Relaxed structures from a DFT study of interstitial O in a stack of amorphous HfO2 between Ti3AlC(001) electrodes

They can include metastable forms and reference structures, such as a clean host or a free molecule. Learned potentials proposed many of the starting structures, and made any amorphous part.

A periodic cell (Al24C16Hf63O127Ti56, net moment 0.7 μB), relaxed in r2SCAN:
286
Lattice="11.7866 0 0 0 11.7866 0 0.6227 -0.4848 26.7096" pbc="T T T"
Ti 7.424 2.281 -0.002
Ti 1.793 8.132 0.004
Al 7.323 10.918 0.003
Al 4.37 2.146 0.074
Al 1.614 10.857 0.058
Al 4.523 7.975 0.179
Al 7.388 5.128 0.252
Ti 0.061 6.651 1.818
Ti 8.909 9.594 1.786
Ti 5.942 0.682 1.939
Ti 8.911 0.809 1.938
Ti 2.958 3.681 1.881
Ti 11.801 3.671 1.924
C 1.53 2.193 2.014
C 4.468 5.122 2.043
C 10.366 5.193 1.961
Ti 2.964 6.555 2.039
Ti 8.97 6.713 1.954
C 7.443 8.089 1.98
Ti 5.95 9.533 2.026
Ti 0.057 9.578 1.988
C 4.461 10.998 2.004
C 10.362 11.079 1.995
Ti 2.992 0.683 2.075
C 7.407 2.215 2.053
C 1.53 8.085 2.079
Ti 0.109 0.685 2.201
Ti 5.892 3.614 2.156
Ti 8.855 3.766 2.179
Ti 5.975 6.585 2.211
Ti 3.032 9.506 2.219
Ti 7.372 2.061 4.133
Al 4.462 2.161 4.116
Al 10.345 2.222 4.097
Ti 1.571 2.327 4.081
Ti 4.319 5.035 4.127
Al 1.504 5.121 4.101
Al 7.45 5.131 4.117
Ti 10.507 5.228 4.069
Ti 1.429 7.928 4.13
Al 4.484 8.058 4.112
Al 10.382 8.116 4.059
Ti 7.523 8.247 4.061
Al 1.519 11.016 4.124
Ti 10.225 10.985 4.086
Ti 4.611 11.074 4.114
Al 7.426 11.052 4.094
Ti 5.961 6.598 5.981
Ti 3.033 9.525 6.044
Ti 3.001 0.717 6.134
Ti 11.777 0.786 6.066
C 1.519 2.195 6.116
Ti 8.938 3.635 6.137
C 10.375 5.166 6.139
Ti 8.923 6.656 6.059
C 7.409 8.094 6.126
Ti 11.81 9.553 6.127
C 7.406 2.192 6.21
Ti 5.933 3.634 6.16
C 4.483 5.121 6.219
Ti 2.98 6.554 6.212
C 1.537 8.09 6.203
C 4.461 11.013 6.213
C 10.357 11.064 6.164
Ti 5.926 0.713 6.332
Ti 3.06 3.592 6.345
Ti 11.87 3.708 6.313
Ti 5.971 9.589 6.254
Ti 8.843 9.618 6.305
Ti 8.856 0.716 6.356
Ti 11.869 6.611 6.389
Al 7.442 5.202 7.947
Al 4.559 7.93 7.995
Al 1.478 11.075 7.951
Al 1.679 5.111 8.107
Al 10.299 8.097 8.056
Al 4.418 2.017 8.215
Ti 1.508 2.073 8.166
Al 10.374 2.238 8.216
Ti 10.163 5.214 8.207
Ti 7.425 7.91 8.208
Ti 1.77 8.46 8.221
Al 7.322 11.097 8.242
Ti 7.395 2.423 8.288
Ti 4.835 5.042 8.315
Ti 4.204 10.93 8.33
Ti 10.401 10.937 8.276
O 4.083 1.112 9.92
O 1.63 5.296 9.928
Hf 11.925 6.909 9.948
O 6.71 11.196 9.957
O 1.277 2.261 10.09
O 10.54 2.628 10.061
O 10.656 5.31 10.107
Hf 3.379 6.565 10.228
O 7.407 8.087 10.245
O 4.183 10.078 10.159
O 10.21 10.786 10.244
O 7.315 2.41 10.283
O 4.731 4.959 10.616
O 1.862 8.056 10.61
Hf 6.551 6.148 10.791
Hf 9.334 8.964 10.774
O 1.351 -0.195 10.935
Hf 11.253 0.697 10.863
Hf 0.266 3.951 10.871
Hf 5.945 1.024 11.009
Hf 5.945 9.529 11.055
O 4.99 7.54 11.162
Hf 2.478 9.963 11.198
Hf 2.685 1.587 11.447
O 8.28 5.235 11.415
O 10.925 7.921 11.418
Hf 8.704 3.15 11.651
O 9.529 1.326 11.822
O 0.394 5.86 12.001
O 8.086 10.092 12.013
O 4.537 2.42 12.088
O 2.158 3.595 12.136
O 5.396 11.174 12.17
O 10.57 3.954 12.39
Hf 10.053 6.055 12.441
O 8.729 7.642 12.509
O 0.787 1.619 12.571
O 3.083 6.316 12.588
O 2.969 -0.056 12.737
O 7.137 1.068 12.662
Hf 4.126 4.307 12.678
O 10.987 11.405 12.69
O 3.666 9.199 12.76
O 1.115 9.539 12.845
O 6.182 8.687 12.917
Hf 8.958 -0.15 13.026
O 5.755 5.659 12.981
Hf 1.118 7.509 12.978
O 7.585 3.484 13.268
Hf 4.615 7.522 13.46
Hf 1.017 11.482 13.546
Hf 7.882 8.728 13.933
Hf 1.05 3.096 14.049
O 11.183 7.061 13.995
Hf 4.583 10.824 13.983
O 9.547 9.952 14.242
O 9.139 5.545 14.341
Hf 6.779 1.886 14.486
O 2.975 4.003 14.493
O 8.704 1.034 14.621
Hf 7.048 5.023 14.589
O 6.829 10.602 14.559
O 5.433 3.528 14.681
O 4.845 0.975 14.753
O 11.247 2.301 14.779
O 2.044 7.591 14.772
O 6.899 7.202 14.936
O 2.058 1.562 14.992
O 4.657 8.961 15.151
O 2.735 10.733 15.208
O 0.718 4.936 15.265
O 4.33 6.504 15.327
O 12.002 11.12 15.362
Hf 10.672 5.904 15.655
Hf 3.82 2.535 15.766
O 7.958 3.234 15.754
Hf 2.566 5.683 15.885
Hf 10.593 9.802 15.932
Hf 9.823 1.983 16.022
Hf 2.829 8.891 16.116
O 8.602 8.977 16.328
Hf 7.568 10.838 16.416
O 9.572 -0.275 16.535
O 6.798 0.921 16.462
O 10.255 4.006 16.594
O 6.623 5.256 16.64
O 11.132 7.842 16.628
Hf 5.794 7.515 16.677
Hf 1.679 0.078 16.812
O 3.488 4.325 16.992
O 9.191 6.278 17.029
O 6.175 9.658 17.232
O 1.384 9.82 17.291
O 11.529 1.063 17.355
O 2.268 2.062 17.407
Hf 8.415 4.438 17.4
O 2.018 7.095 17.351
O 4.94 2.386 17.581
O 3.674 -0.184 17.668
O 3.975 8.696 17.839
O 8.973 1.93 17.998
O 4.747 6.381 17.962
Hf 9.118 8.003 18.116
O 10.451 9.767 18.124
O 7.138 7.406 18.276
Hf 6.912 1.503 18.355
Hf 5.042 4.416 18.397
Hf 0.48 8.353 18.4
O 7.881 11.429 18.489
Hf 9.92 0.032 18.583
Hf 0.574 2.443 18.696
O 7.01 3.537 18.695
Hf 4.954 10.338 18.708
Hf 3.54 1.473 19.034
O 1.652 0.311 19.117
O 11.821 4.308 19.084
O 8.959 4.972 19.3
Hf 3.34 7.128 19.272
O 10.729 7.249 19.367
O 5.457 0.505 19.485
O 10.88 1.58 19.809
O 3.54 5.198 19.79
O 1.487 7.448 19.899
O 2.069 2.755 19.969
O 8.523 8.568 19.991
O 4.819 2.992 20.085
O 6.102 5.361 20.115
O 0.475 9.705 20.051
Hf 10.684 5.344 20.232
O 6.222 9.591 20.177
Hf 6.76 7.393 20.294
O 3.588 9.981 20.259
O 9.393 -0.36 20.634
O 7.668 1.928 20.742
Hf 7.666 4.097 20.669
O 4.709 7.626 20.687
Hf 1.867 10.993 20.92
O 3.466 0.889 21.096
Hf 9.643 1.542 21.331
O 9.681 3.694 21.427
O 8.091 6.128 21.422
Hf 8.055 10.02 21.355
Hf 4.541 4.811 21.545
Hf 11.64 8.362 21.499
Hf 5.38 1.537 21.569
O 0.835 0.758 21.783
Hf 1.931 2.46 21.948
O 11.32 6.236 21.908
Hf 4.849 9.474 21.911
O 6.183 11.311 22.076
O 6.283 3.509 22.205
O 6.893 8.411 22.26
O 9.839 8.902 22.27
O 3.751 3.16 22.475
O 0.591 3.845 22.592
O 3.069 5.656 22.638
O 1.372 7.713 22.579
O 0.699 10.104 22.576
O 3.233 10.574 22.743
O 5.68 6.058 22.832
O 10.52 1.685 23.092
Hf 7.534 6.608 23.298
O 8.386 10.734 23.265
Hf 1.128 5.825 23.407
O 4.048 8.278 23.353
Hf 10.412 3.827 23.548
O 5.172 1.37 23.647
O 8.405 4.629 23.655
Hf 12.111 0.239 23.756
O 2.263 1.507 23.79
Hf 2.116 9.028 23.908
Hf 6.901 -0.091 24.183
Hf 6.84 3.49 24.279
Hf 4.18 6.457 24.295
Hf 9.668 9.284 24.302
Hf 3.67 -0.005 24.562
O 7.729 1.747 24.6
O 4.99 4.453 24.643
O 11.299 5.316 24.581
O 5.3 10.55 24.602
Hf 3.551 3 24.692
O 8.438 7.68 24.695
O 10.77 10.904 24.655
O 2.215 7.09 24.804
O 11.337 8.234 24.762
O 2.214 4.51 24.86
O 1.77 10.91 24.889
O 10.274 3.142 25.371
O 12.081 1.182 25.555
Ti 10.897 4.732 26.546
Al 11.202 7.771 26.53
O 9.726 0.693 26.64
Ti 7.873 7.447 26.595
Ti 5.096 10.25 26.618
Ti 1.871 1.507 26.685
Al 10.94 2.049 26.652
Al 2.078 4.597 26.702
Ti 5.378 4.699 26.679
Ti 11.079 10.989 26.664

A periodic cell (Al24C16Hf63O127Ti56, net moment 1.1 μB), relaxed in r2SCAN:
286
Lattice="11.7866 0 0 0 11.7866 0 0.6227 -0.4848 26.7096" pbc="T T T"
Al 10.203 2.438 0.032
Ti 1.829 8.135 0.018
Al 7.473 11.016 0.02
Al 4.406 2.197 0.092
Al 1.653 10.856 0.08
Al 4.562 7.968 0.184
Al 7.406 5.132 0.291
Ti 0.09 6.631 1.838
Ti 8.958 9.583 1.768
Ti 5.983 0.674 1.866
Ti 8.943 0.779 1.894
Ti 0.07 3.682 1.931
Ti 2.975 3.685 1.884
C 1.559 2.173 1.993
C 4.499 5.117 2.05
C 10.386 5.165 1.971
Ti 2.99 6.54 2.043
Ti 8.997 6.686 1.988
C 7.487 8.085 1.99
Ti 0.112 9.577 2.014
Ti 6.019 9.556 1.966
C 4.505 10.993 2.016
C 10.408 11.048 1.996
Ti 3.028 0.678 2.054
C 7.421 2.192 2.067
Ti 8.894 3.697 2.148
C 1.567 8.07 2.09
Ti 0.096 0.714 2.214
Ti 5.923 3.612 2.167
Ti 5.994 6.6 2.228
Ti 3.083 9.491 2.219
Ti 7.414 2.032 4.134
Al 4.494 2.152 4.115
Al 10.372 2.214 4.101
Ti 1.606 2.327 4.074
Ti 4.346 5.033 4.131
Al 1.536 5.114 4.112
Al 7.482 5.116 4.109
Ti 10.545 5.215 4.075
Ti 1.466 7.918 4.138
Al 4.522 8.062 4.114
Al 10.414 8.11 4.065
Ti 7.547 8.257 4.065
Al 1.555 11.016 4.116
Al 7.457 11.045 4.088
Ti 10.246 10.998 4.088
Ti 4.659 11.075 4.113
Ti 5.986 6.596 5.977
Ti 8.945 6.645 6.048
Ti 3.066 9.52 6.044
Ti 3.027 0.711 6.127
Ti 11.804 0.784 6.065
C 1.548 2.19 6.11
Ti 5.967 3.632 6.145
Ti 8.971 3.624 6.139
C 10.401 5.161 6.142
C 7.436 8.088 6.129
Ti 11.842 9.554 6.119
C 7.435 2.187 6.21
C 4.513 5.115 6.222
Ti 3.006 6.547 6.217
C 1.566 8.088 6.209
C 4.489 11.01 6.213
C 10.384 11.06 6.166
Ti 5.952 0.712 6.332
Ti 3.09 3.586 6.343
Ti 11.899 3.704 6.311
Ti 6.002 9.587 6.262
Ti 8.87 9.612 6.303
Ti 8.881 0.709 6.364
Ti 11.894 6.608 6.39
Al 7.465 5.196 7.945
Al 1.503 11.073 7.948
Al 4.584 7.924 7.997
Al 1.701 5.105 8.109
Al 10.321 8.092 8.051
Al 4.44 2.016 8.213
Ti 1.536 2.071 8.163
Al 10.402 2.235 8.217
Ti 10.184 5.213 8.205
Ti 7.449 7.903 8.209
Ti 1.791 8.459 8.224
Al 7.347 11.094 8.245
Ti 7.418 2.421 8.289
Ti 4.859 5.039 8.316
Ti 4.231 10.93 8.333
Ti 10.426 10.926 8.277
O 4.092 1.112 9.917
O 1.646 5.294 9.93
Hf 11.94 6.905 9.949
O 6.708 11.196 9.95
O 1.303 2.273 10.083
O 10.564 2.623 10.061
O 10.673 5.305 10.104
Hf 3.394 6.561 10.233
O 7.417 8.086 10.243
O 4.186 10.069 10.156
O 10.225 10.78 10.243
O 7.323 2.41 10.28
O 4.747 4.962 10.613
O 1.874 8.056 10.61
Hf 6.557 6.146 10.796
Hf 9.338 8.963 10.776
O 1.359 -0.191 10.925
Hf 11.258 0.694 10.867
Hf 0.281 3.949 10.876
Hf 5.949 1.026 11.006
Hf 5.953 9.53 11.056
O 4.999 7.544 11.163
Hf 2.483 9.966 11.202
Hf 2.692 1.591 11.447
O 8.293 5.237 11.409
O 10.93 7.916 11.414
Hf 8.709 3.153 11.653
O 9.521 1.321 11.808
O 0.403 5.861 12.002
O 8.086 10.097 12.002
O 4.545 2.421 12.085
O 2.168 3.594 12.144
O 5.39 11.174 12.166
O 10.578 3.954 12.392
Hf 10.058 6.059 12.439
O 8.731 7.647 12.508
O 0.792 1.622 12.565
O 3.094 6.314 12.592
O 2.968 -0.056 12.737
O 7.13 1.064 12.66
Hf 4.139 4.299 12.709
O 10.989 11.414 12.692
O 3.663 9.196 12.765
O 1.112 9.544 12.843
O 6.183 8.697 12.919
Hf 8.956 -0.149 13.025
O 5.764 5.663 12.976
Hf 1.121 7.512 12.981
O 7.575 3.488 13.253
Hf 4.621 7.523 13.464
Hf 1.018 11.486 13.554
Hf 7.883 8.732 13.938
O 11.183 7.064 13.992
Hf 4.579 10.825 13.982
Hf 1.043 3.101 14.05
O 9.552 9.947 14.225
O 9.134 5.552 14.333
Hf 6.765 1.891 14.48
O 2.964 3.999 14.502
O 8.696 1.056 14.602
Hf 7.05 5.027 14.59
O 6.83 10.608 14.558
O 5.413 3.536 14.658
O 4.831 0.978 14.752
O 11.245 2.294 14.77
O 2.036 7.594 14.777
O 6.888 7.204 14.931
O 2.047 1.561 15.004
O 4.648 8.963 15.155
O 2.72 10.736 15.203
O 0.712 4.941 15.259
O 4.325 6.5 15.323
O 11.992 11.13 15.365
O 7.941 3.254 15.732
Hf 10.664 5.904 15.655
Hf 3.799 2.533 15.781
Hf 2.558 5.688 15.888
Hf 10.587 9.801 15.927
Hf 9.809 1.994 16.006
Hf 2.813 8.9 16.118
O 8.588 8.976 16.311
Hf 7.552 10.846 16.424
O 9.553 -0.277 16.507
O 6.787 0.93 16.452
O 10.246 4.011 16.578
O 6.615 5.264 16.639
O 11.119 7.828 16.629
Hf 5.79 7.517 16.675
Hf 1.656 0.094 16.819
O 3.481 4.328 16.993
O 9.178 6.271 17.029
O 6.157 9.662 17.233
O 1.366 9.819 17.295
O 11.509 1.078 17.362
O 2.232 2.066 17.435
Hf 8.408 4.428 17.402
O 2.009 7.094 17.353
O 4.917 2.385 17.587
O 3.64 -0.175 17.667
O 3.955 8.706 17.842
O 8.944 1.961 17.963
O 4.738 6.39 17.961
Hf 9.124 8.004 18.104
O 10.451 9.76 18.096
O 7.136 7.413 18.282
Hf 6.886 1.511 18.361
Hf 5.03 4.428 18.398
Hf 0.466 8.341 18.408
O 7.849 11.447 18.49
Hf 9.919 0.064 18.557
O 6.981 3.546 18.68
Hf 4.928 10.35 18.698
Hf 0.482 2.407 18.79
Hf 3.495 1.488 19.038
O 1.619 0.302 19.138
O 11.759 4.285 19.157
O 8.941 4.956 19.305
Hf 3.333 7.141 19.275
O 10.712 7.236 19.383
O 5.412 0.511 19.488
O 3.534 5.211 19.794
O 10.789 1.552 19.871
O 1.484 7.445 19.901
O 2.025 2.749 20.006
O 8.531 8.597 19.977
O 4.783 3.005 20.086
O 6.102 5.366 20.126
O 12.248 9.685 20.073
O 6.216 9.604 20.155
Hf 10.626 5.329 20.298
Hf 6.773 7.4 20.294
O 3.569 9.981 20.26
O 9.53 11.274 20.468
O 7.591 1.893 20.663
Hf 7.658 4.054 20.66
O 4.721 7.629 20.685
Hf 1.842 10.989 20.926
O 3.435 0.893 21.11
Hf 8.027 10.098 21.26
O 8.113 6.149 21.417
Hf 9.476 1.321 21.463
Hf 5.323 1.559 21.549
O 9.591 3.643 21.488
Hf 4.531 4.828 21.546
Hf 11.583 8.394 21.522
O 0.859 0.743 21.813
Hf 4.823 9.471 21.898
Hf 1.889 2.475 21.985
O 11.244 6.301 21.954
O 6.043 11.246 22.108
O 6.274 3.512 22.197
O 6.936 8.474 22.267
O 9.757 9.05 22.345
O 3.725 3.165 22.477
O 8.434 -0.073 22.605
O 0.567 3.902 22.564
O 3.059 5.683 22.637
O 1.343 7.739 22.572
O 0.631 10.112 22.612
O 5.688 6.082 22.832
O 3.195 10.57 22.76
O 10.605 1.71 23.096
Hf 7.547 6.636 23.284
Hf 1.104 5.844 23.422
O 4.047 8.298 23.37
O 5.179 1.413 23.645
Hf 10.394 3.786 23.553
O 8.392 4.666 23.692
Hf 12.07 0.232 23.767
O 2.174 1.551 23.887
Hf 2.095 9.039 23.923
Hf 6.942 -0.005 24.035
Hf 6.825 3.534 24.274
Hf 4.171 6.469 24.294
Hf 9.748 9.192 24.366
Hf 3.65 -0.017 24.574
O 7.73 1.805 24.641
O 4.982 4.486 24.639
O 11.299 5.273 24.601
Hf 3.573 3.002 24.702
O 8.507 7.592 24.73
O 5.344 10.668 24.704
O 10.698 10.914 24.687
O 2.214 7.107 24.811
O 11.412 8.19 24.815
O 2.23 4.529 24.852
O 8.065 10.375 24.914
O 1.726 10.909 24.903
O 10.273 3.075 25.389
O 11.97 1.041 25.67
Ti 10.909 4.665 26.553
Ti 7.924 7.398 26.621
Al 11.239 7.728 26.592
Ti 5.045 10.229 26.629
Ti 1.843 1.517 26.658
Ti 7.993 1.9 26.696
Al 2.101 4.609 26.693
Ti 5.396 4.684 26.686
Ti 11.215 10.978 26.656

A periodic cell (Al24C16Hf63O127Ti56, net moment 1.1 μB), relaxed in r2SCAN:
286
Lattice="11.7866 0 0 0 11.7866 0 0.6227 -0.4848 26.7096" pbc="T T T"
Al 10.175 2.431 0.03
Ti 1.833 8.12 0.004
Al 4.377 2.077 0.081
Al 1.598 10.866 0.071
Al 7.344 11.178 0.065
Al 7.412 5.132 0.229
Al 4.551 7.998 0.166
Ti 8.919 9.626 1.72
Ti 0.101 6.617 1.834
Ti 2.976 3.668 1.863
Ti 11.827 3.685 1.93
Ti 8.985 6.716 1.934
C 7.461 8.129 1.948
Ti 5.927 0.73 2.03
Ti 8.929 0.838 1.997
C 1.523 2.191 1.986
C 4.477 5.126 2.039
C 10.37 5.183 1.962
Ti 2.99 6.565 2.033
Ti 0.087 9.589 1.983
Ti 5.968 9.578 2.046
C 4.463 11.025 1.993
C 10.36 11.063 1.995
Ti 2.957 0.667 2.056
C 7.395 2.233 2.068
Ti 5.904 3.636 2.14
Ti 8.877 3.721 2.118
C 1.546 8.082 2.079
Ti 11.836 0.728 2.22
Ti 5.998 6.607 2.202
Ti 3.059 9.503 2.191
Ti 7.556 8.255 4.045
Ti 7.401 2.095 4.144
Al 4.461 2.177 4.115
Al 10.357 2.247 4.109
Ti 1.581 2.327 4.067
Ti 4.344 5.044 4.12
Al 1.52 5.127 4.098
Al 7.467 5.138 4.097
Ti 10.516 5.239 4.066
Ti 1.445 7.941 4.127
Al 4.5 8.069 4.104
Al 10.4 8.118 4.059
Al 1.523 11.022 4.11
Ti 10.236 10.994 4.085
Ti 4.593 11.08 4.11
Al 7.431 11.066 4.104
Ti 5.972 6.606 5.975
Ti 3.044 9.53 6.047
Ti 2.999 0.718 6.134
Ti 11.787 0.795 6.06
C 1.529 2.204 6.105
C 10.386 5.176 6.135
Ti 8.931 6.661 6.053
C 7.42 8.101 6.112
Ti 11.824 9.566 6.123
C 7.414 2.202 6.218
Ti 8.95 3.645 6.151
Ti 5.952 3.653 6.158
C 4.494 5.129 6.213
Ti 2.99 6.56 6.204
C 1.547 8.097 6.199
Ti 5.982 9.597 6.238
C 4.468 11.022 6.21
C 10.366 11.075 6.159
Ti 5.926 0.728 6.322
Ti 3.074 3.596 6.337
Ti 11.88 3.717 6.304
Ti 8.857 9.624 6.29
Ti 8.863 0.725 6.352
Ti 11.877 6.622 6.386
Al 7.45 5.213 7.951
Al 4.568 7.938 7.987
Al 1.482 11.083 7.955
Al 1.687 5.118 8.101
Al 10.305 8.107 8.05
Al 4.425 2.025 8.215
Ti 1.513 2.084 8.16
Al 10.383 2.245 8.215
Ti 10.175 5.223 8.203
Ti 7.43 7.922 8.198
Ti 1.778 8.467 8.218
Al 7.327 11.103 8.234
Ti 7.4 2.43 8.292
Ti 4.841 5.049 8.31
Ti 4.212 10.936 8.327
Ti 10.402 10.946 8.272
O 4.084 1.115 9.92
O 1.636 5.302 9.923
Hf 11.93 6.915 9.943
O 6.711 11.203 9.95
O 1.278 2.264 10.088
O 10.541 2.635 10.062
O 10.658 5.318 10.107
Hf 3.384 6.573 10.22
O 7.412 8.093 10.24
O 4.185 10.079 10.155
O 10.209 10.793 10.242
O 7.321 2.414 10.287
O 4.73 4.963 10.612
O 1.866 8.062 10.604
Hf 6.555 6.153 10.78
Hf 9.337 8.971 10.768
O 1.351 -0.19 10.936
Hf 11.252 0.701 10.859
Hf 0.27 3.958 10.867
Hf 5.946 1.03 11.007
Hf 5.949 9.534 11.046
O 4.995 7.543 11.16
Hf 2.48 9.968 11.193
Hf 2.684 1.589 11.445
O 8.282 5.241 11.416
O 10.927 7.926 11.414
Hf 8.711 3.159 11.648
O 9.533 1.335 11.827
O 0.399 5.868 11.994
O 8.089 10.097 12.012
O 4.537 2.425 12.086
O 2.155 3.599 12.132
O 5.394 11.177 12.164
O 10.578 3.962 12.392
Hf 10.058 6.063 12.434
O 8.731 7.648 12.506
O 0.791 1.619 12.578
O 3.083 6.323 12.586
O 2.969 -0.052 12.738
O 7.136 1.064 12.664
Hf 4.121 4.314 12.667
O 10.986 11.404 12.687
O 3.662 9.199 12.759
O 1.114 9.542 12.839
O 6.18 8.699 12.912
Hf 8.959 -0.144 13.025
O 5.752 5.659 12.98
Hf 1.121 7.512 12.975
O 7.588 3.483 13.267
Hf 4.619 7.526 13.456
Hf 1.015 11.479 13.543
Hf 7.88 8.733 13.926
O 11.184 7.061 13.992
Hf 4.583 10.827 13.977
Hf 1.047 3.096 14.053
O 9.543 9.957 14.248
O 9.134 5.551 14.34
Hf 6.781 1.886 14.488
O 2.974 4.006 14.49
O 8.705 1.034 14.626
Hf 7.048 5.026 14.578
O 6.825 10.606 14.562
O 5.435 3.526 14.687
O 4.845 0.975 14.753
O 11.249 2.3 14.792
O 2.038 7.595 14.773
O 6.891 7.21 14.926
O 2.061 1.569 15.009
O 4.655 8.966 15.149
O 2.73 10.735 15.206
O 0.713 4.938 15.262
O 4.325 6.511 15.327
O 11.997 11.126 15.36
Hf 10.666 5.906 15.652
Hf 3.824 2.54 15.766
O 7.956 3.232 15.757
Hf 2.561 5.685 15.877
Hf 10.587 9.81 15.936
Hf 9.819 1.985 16.031
Hf 2.829 8.895 16.112
O 8.598 8.982 16.338
Hf 7.559 10.839 16.42
O 9.565 -0.273 16.547
O 6.796 0.924 16.469
O 10.245 4.012 16.59
O 6.625 5.268 16.626
O 11.129 7.847 16.627
Hf 5.791 7.514 16.672
Hf 1.676 0.085 16.811
O 3.482 4.328 16.987
O 9.193 6.285 17.035
O 6.167 9.66 17.238
O 2.011 7.095 17.349
O 1.378 9.824 17.287
O 11.526 1.054 17.37
O 2.256 2.067 17.43
Hf 8.404 4.447 17.395
O 4.927 2.385 17.59
O 3.663 -0.183 17.674
O 3.966 8.695 17.84
O 8.972 1.928 18.01
O 4.747 6.379 17.965
Hf 9.11 8.008 18.125
O 10.448 9.767 18.134
O 7.132 7.402 18.273
Hf 6.908 1.504 18.364
Hf 5.027 4.412 18.4
Hf 0.479 8.353 18.385
O 7.873 11.428 18.497
Hf 9.907 0.023 18.597
Hf 0.57 2.429 18.716
O 6.996 3.542 18.689
Hf 4.945 10.335 18.716
Hf 3.527 1.469 19.049
O 1.652 0.309 19.138
O 11.806 4.295 19.08
O 8.944 4.973 19.298
Hf 3.333 7.121 19.27
O 10.726 7.257 19.383
O 5.443 0.507 19.488
O 10.882 1.547 19.828
O 3.53 5.189 19.783
O 1.476 7.443 19.897
O 2.046 2.747 20.011
O 8.498 8.573 19.994
O 0.482 9.702 20.046
O 4.801 2.99 20.097
O 6.085 5.352 20.121
Hf 10.672 5.332 20.226
O 6.207 9.59 20.189
Hf 6.743 7.388 20.288
O 3.583 9.975 20.266
O 9.361 -0.364 20.67
O 7.656 1.932 20.725
Hf 7.654 4.094 20.666
O 4.695 7.621 20.686
Hf 1.866 10.98 20.931
O 3.458 0.882 21.115
Hf 9.631 1.546 21.334
O 9.68 3.689 21.421
O 8.074 6.123 21.418
Hf 8.029 10.012 21.38
Hf 4.529 4.785 21.543
Hf 11.649 8.327 21.454
Hf 5.376 1.527 21.573
O 0.854 0.731 21.827
O 11.325 6.208 21.9
Hf 4.838 9.459 21.93
Hf 1.925 2.434 21.986
O 6.206 11.335 22.048
O 6.283 3.491 22.217
O 9.857 8.861 22.233
O 6.86 8.388 22.253
O 3.735 3.142 22.507
O 0.599 3.832 22.605
O 3.057 5.647 22.611
O 1.356 7.7 22.577
O 0.667 10.087 22.599
O 3.213 10.554 22.743
O 5.665 6.023 22.842
O 10.53 1.665 23.08
Hf 7.514 6.608 23.292
O 4.036 8.24 23.346
Hf 1.134 5.81 23.4
O 8.292 10.602 23.353
O 5.094 1.317 23.634
Hf 10.436 3.809 23.553
O 8.45 4.646 23.649
Hf 12.096 0.194 23.784
O 2.151 1.537 23.936
Hf 2.123 9.009 23.893
Hf 6.831 -0.074 24.168
Hf 6.885 3.552 24.29
Hf 4.154 6.41 24.299
Hf 9.73 9.213 24.25
O 5.276 10.496 24.533
Hf 3.66 -0.02 24.611
O 7.694 1.762 24.566
O 11.317 5.304 24.589
O 10.658 10.942 24.613
Hf 3.567 2.981 24.721
O 5.014 4.418 24.664
O 8.402 7.708 24.664
O 2.204 7.092 24.802
O 11.359 8.218 24.84
O 2.28 4.557 24.852
O 1.757 10.852 24.899
O 10.385 3.061 25.345
O 11.943 0.938 25.739
O 9.374 9.487 26.393
Ti 10.935 4.658 26.547
Ti 1.834 1.544 26.648
Ti 7.88 7.458 26.597
Al 11.323 7.62 26.554
Ti 5.191 10.32 26.604
Ti 10.993 10.93 26.649
Ti 7.9 1.754 26.687
Al 2.119 4.609 26.699
Ti 5.394 4.735 26.684
